Relaxed surfaces of CuVMo2N4 (P-6m2)

Miller indices refer to the conventional cell with roughly a = 2.8 Å, c = 11.6 Å. A slab's termination, or an adsorbate's site, needn't be the most stable one. Unless it was free, the lattice is the bulk crystal's, which may come from another functional.

A (0001) slab with Mo2N4V beyond the crystal's formula (CuMo4N8V2), relaxed in r2SCAN:
15
Lattice="2.8355 0 0 -1.4177 2.4556 0 0 0 34.0429" pbc="T T F"
N 0 0 7.352
Mo 0 1.637 8.479
N 0 0 9.963
V 0 1.637 11.233
N 0 0 12.537
Mo 0 1.637 13.943
N 0 0 15.172
Cu 0 0 17.021
N 0 0 18.871
Mo 0 1.637 20.1
N 0 0 21.506
V 0 1.637 22.81
N 0 0 24.08
Mo 0 1.637 25.564
N 0 0 26.691

A (0001) slab with Cu beyond the crystal's formula (Cu2Mo2N4V), relaxed in r2SCAN:
9
Lattice="2.8355 0 0 -1.4177 2.4556 0 0 0 26.1614" pbc="T T F"
Cu 0 0 7.265
N 0 0 9.147
Mo 0 1.637 10.361
N 0 0 11.785
V 0 1.637 13.081
N 0 0 14.376
Mo 0 1.637 15.8
N 0 0 17.015
Cu 0 0 18.896
